Relaxed structures: P21/m ZrSe3(101) on F-43m InP(100)

3 cells of ZrSe3(101) on 8 of InP(100), with [10-1] along [001]; the film is strained by +4.3% and +1.8% in the plane and −1.9% along its normal. The learned potential PET-MAD placed the film on the substrate, for up to three pairs of terminations. DFT then relaxed up to 6 Å on each side of the interface, with the rest of the substrate held and the rest of the film rigid, and the same atoms of each slab alone.

The strained slab of P21/m ZrSe3(101) alone (90 Se and 30 Zr atoms), relaxed in r2SCAN+rVV10:
120
Lattice="8.3241 8.3241 0 -8.3241 8.3241 0 0 0 38.4" pbc="T T F"
Se 2.808 6.105 6.787
Se 0.032 8.879 6.787
Se -2.742 11.655 6.787
Se 4.032 7.334 8.37
Se 1.258 10.108 8.369
Se -1.517 12.883 8.37
Zr 4.05 4.573 8.801
Zr 1.275 7.347 8.801
Zr -1.5 10.122 8.801
Se 1.535 4.835 9.766
Se -1.24 7.61 9.766
Se -4.015 10.385 9.766
Se 5.375 8.645 11.013
Se 2.6 11.42 11.013
Se -0.175 14.195 11.013
Se 4.69 5.213 11.368
Se 1.915 7.988 11.368
Se -0.86 10.762 11.368
Se 2.148 2.661 12.438
Se -0.626 5.436 12.438
Se -3.401 8.211 12.438
Zr 2.139 5.447 12.457
Zr -0.635 8.222 12.457
Zr -3.41 10.996 12.457
Se 6.405 9.695 12.84
Se 3.63 12.47 12.84
Se 0.856 15.245 12.84
Zr 6.394 6.897 12.912
Zr 3.619 9.672 12.912
Zr 0.844 12.446 12.912
Se 3.888 7.156 14.042
Se 1.113 9.931 14.042
Se -1.661 12.705 14.042
Se 3.096 3.663 14.336
Se 0.322 6.438 14.336
Se -2.453 9.212 14.336
Se -0.608 2.612 15.375
Se -3.383 5.386 15.375
Se -6.158 8.161 15.375
Se 6.936 7.447 15.669
Se 4.161 10.222 15.669
Se 1.386 12.996 15.669
Se 4.428 4.88 16.776
Se 1.654 7.655 16.776
Zr 4.412 7.702 16.797
Se -1.121 10.429 16.776
Zr 1.637 10.477 16.797
Zr -1.137 13.252 16.797
Zr 0.331 0.817 17.26
Zr -2.443 3.592 17.26
Se 0.315 3.641 17.271
Zr -5.218 6.366 17.26
Se -2.46 6.416 17.271
Se -5.235 9.19 17.271
Se 6.13 9.398 18.388
Se 3.355 12.172 18.388
Se 0.58 14.947 18.388
Se 5.338 5.905 18.683
Se 2.563 8.679 18.683
Se -0.211 11.454 18.683
Se 1.633 4.854 19.722
Se -1.141 7.628 19.722
Se -3.916 10.403 19.722
Se 0.853 1.364 20.015
Se -1.921 4.139 20.015
Se -4.696 6.914 20.015
Se 6.67 7.122 21.123
Se 3.895 9.896 21.123
Zr 6.654 9.944 21.144
Se 1.121 12.671 21.123
Zr 3.879 12.719 21.144
Zr 1.104 15.494 21.144
Zr 2.573 3.059 21.607
Zr -0.202 5.833 21.607
Se 2.556 5.883 21.617
Zr -2.976 8.608 21.607
Se -0.218 8.657 21.617
Se -2.993 11.432 21.617
Se 0.047 3.315 22.735
Se -2.727 6.09 22.735
Se -5.502 8.865 22.735
Se 7.58 8.146 23.03
Se 4.805 10.921 23.03
Se 2.03 13.696 23.03
Se 3.875 7.095 24.068
Se 1.1 9.87 24.068
Se -1.674 12.645 24.068
Se 3.095 3.606 24.362
Se 0.32 6.381 24.362
Se -2.454 9.156 24.362
Zr 0.581 3.865 25.495
Zr -2.194 6.64 25.495
Zr -4.968 9.414 25.495
Se 0.577 1.062 25.552
Se -2.197 3.837 25.552
Se -4.972 6.612 25.552
Zr 4.846 5.321 25.943
Zr 2.072 8.096 25.943
Se 4.834 8.105 25.948
Zr -0.703 10.871 25.943
Se 2.059 10.88 25.948
Se -0.715 13.655 25.948
Se 2.3 5.558 27.032
Se -0.474 8.333 27.032
Se -3.249 11.108 27.032
Se 1.582 2.101 27.391
Se -1.193 4.876 27.391
Se -3.968 7.65 27.391
Se 5.438 5.916 28.652
Se 2.663 8.691 28.652
Se -0.111 11.466 28.652
Zr 2.916 6.18 29.613
Zr 0.142 8.954 29.613
Zr -2.633 11.729 29.613
Se 2.937 3.416 30.023
Se 0.163 6.19 30.023
Se -2.612 8.965 30.023
Se 4.158 4.64 31.617
Se 1.383 7.415 31.617
Se -1.391 10.189 31.617
